Relaxed surfaces of Pd7Zr6Sn10 (C222)

Miller indices refer to the conventional cell with roughly a = 49.7 Å, b = 6.3 Å, c = 6.3 Å. A slab's termination, or an adsorbate's site, needn't be the most stable one. Unless it was free, the lattice is the bulk crystal's, which may come from another functional.

A (100) slab with CO added as an adsorbate (1 C, 1 O, 14 Pd, 20 Sn and 12 Zr atoms), relaxed in r2SCAN with the first 24 atoms held:
48
Lattice="6.3637 0 0 0 6.3706 0 0 0 37.1297" pbc="T T F"
Sn 1.598 1.6 6.045
Sn 4.766 4.771 6.045
Sn 4.781 1.585 6.159
Sn 1.583 4.786 6.159
Pd 3.182 0 7.837
Pd 0 3.185 7.837
Zr 1.591 1.592 9.358
Sn 4.773 1.593 9.379
Sn 1.591 4.778 9.379
Zr 4.773 4.778 9.358
Pd 0 0 10.957
Pd 3.182 3.185 10.957
Sn 1.591 1.593 12.548
Sn 4.773 4.778 12.548
Zr 4.773 1.593 12.558
Zr 1.591 4.778 12.558
Pd 3.182 0 14.143
Pd 0 3.185 14.143
Zr 1.591 1.593 15.728
Sn 4.773 1.593 15.728
Sn 1.591 4.778 15.728
Zr 4.773 4.778 15.728
Pd 0 0 17.315
Pd 3.182 3.185 17.315
Sn 1.59 1.592 18.9
Zr 4.772 1.593 18.9
Zr 1.591 4.777 18.896
Sn 4.773 4.779 18.9
Pd 3.181 0 20.491
Pd 0 3.186 20.491
Zr 1.592 1.594 22.064
Sn 4.771 1.594 22.091
Sn 1.591 4.778 22.073
Zr 4.771 4.777 22.064
Pd 6.362 0.002 23.662
Pd 3.181 3.185 23.679
Sn 1.597 1.574 25.233
Zr 1.58 4.788 25.229
Sn 4.791 4.771 25.233
Zr 4.777 1.588 25.329
Pd 0.015 3.164 26.828
Pd 3.203 6.355 26.827
Sn 2.372 3.999 28.109
Sn 1.222 1.145 28.363
Sn 5.223 5.151 28.362
Sn 4.536 1.829 28.698
C 1.512 4.857 30.084
O 1.424 4.944 31.216

A (100) slab with CO added as an adsorbate (1 C, 1 O, 14 Pd, 20 Sn and 12 Zr atoms), relaxed in r2SCAN with the first 24 atoms held:
48
Lattice="6.3637 0 0 0 6.3706 0 0 0 37.1297" pbc="T T F"
Sn 1.598 1.6 6.045
Sn 4.766 4.771 6.045
Sn 4.781 1.585 6.159
Sn 1.583 4.786 6.159
Pd 3.182 0 7.837
Pd 0 3.185 7.837
Zr 1.591 1.592 9.358
Sn 4.773 1.593 9.379
Sn 1.591 4.778 9.379
Zr 4.773 4.778 9.358
Pd 0 0 10.957
Pd 3.182 3.185 10.957
Sn 1.591 1.593 12.548
Sn 4.773 4.778 12.548
Zr 4.773 1.593 12.558
Zr 1.591 4.778 12.558
Pd 3.182 0 14.143
Pd 0 3.185 14.143
Zr 1.591 1.593 15.728
Sn 4.773 1.593 15.728
Sn 1.591 4.778 15.728
Zr 4.773 4.778 15.728
Pd 0 0 17.315
Pd 3.182 3.185 17.315
Sn 1.591 1.593 18.901
Zr 4.773 1.593 18.902
Zr 1.591 4.778 18.902
Sn 4.773 4.777 18.902
Pd 3.182 0 20.487
Pd 0 3.185 20.487
Zr 1.591 1.592 22.071
Sn 4.773 1.593 22.084
Sn 1.591 4.778 22.084
Zr 4.773 4.777 22.071
Pd 0 0 23.673
Pd 3.182 3.185 23.673
Sn 1.591 1.593 25.24
Sn 4.772 4.777 25.241
Zr 4.773 1.592 25.278
Zr 1.59 4.778 25.277
Pd 3.181 0.001 26.797
Pd 0.002 3.185 26.797
Sn 1.588 1.589 28.417
Sn 4.782 4.787 28.416
Sn 4.767 1.6 28.674
Sn 1.599 4.772 28.678
C 3.924 3.881 32.092
O 3.242 3.196 32.672

A (100) slab (14 Pd, 20 Sn and 12 Zr atoms), relaxed in r2SCAN with the first 24 atoms held:
46
Lattice="6.3637 0 0 0 6.3706 0 0 0 37.1297" pbc="T T F"
Sn 1.598 1.6 6.045
Sn 4.766 4.771 6.045
Sn 4.781 1.585 6.159
Sn 1.583 4.786 6.159
Pd 3.182 0 7.837
Pd 0 3.185 7.837
Zr 1.591 1.592 9.358
Sn 4.773 1.593 9.379
Sn 1.591 4.778 9.379
Zr 4.773 4.778 9.358
Pd 0 0 10.957
Pd 3.182 3.185 10.957
Sn 1.591 1.593 12.548
Sn 4.773 4.778 12.548
Zr 4.773 1.593 12.558
Zr 1.591 4.778 12.558
Pd 3.182 0 14.143
Pd 0 3.185 14.143
Zr 1.591 1.593 15.728
Sn 4.773 1.593 15.728
Sn 1.591 4.778 15.728
Zr 4.773 4.778 15.728
Pd 0 0 17.315
Pd 3.182 3.185 17.315
Sn 1.59 1.594 18.901
Zr 4.772 1.593 18.902
Zr 1.59 4.779 18.902
Sn 4.771 4.779 18.901
Pd 3.18 0.002 20.486
Pd 6.362 3.187 20.486
Zr 1.588 1.595 22.07
Sn 4.77 1.596 22.083
Sn 1.589 4.78 22.084
Zr 4.771 4.78 22.07
Pd 6.361 0.002 23.672
Pd 3.178 3.189 23.672
Sn 1.587 1.596 25.24
Sn 4.77 4.782 25.24
Zr 4.769 1.596 25.276
Zr 1.587 4.781 25.278
Pd 3.18 0.007 26.797
Pd 6.356 3.186 26.797
Sn 1.593 1.605 28.415
Sn 4.758 4.774 28.416
Sn 4.774 1.59 28.687
Sn 1.578 4.79 28.672
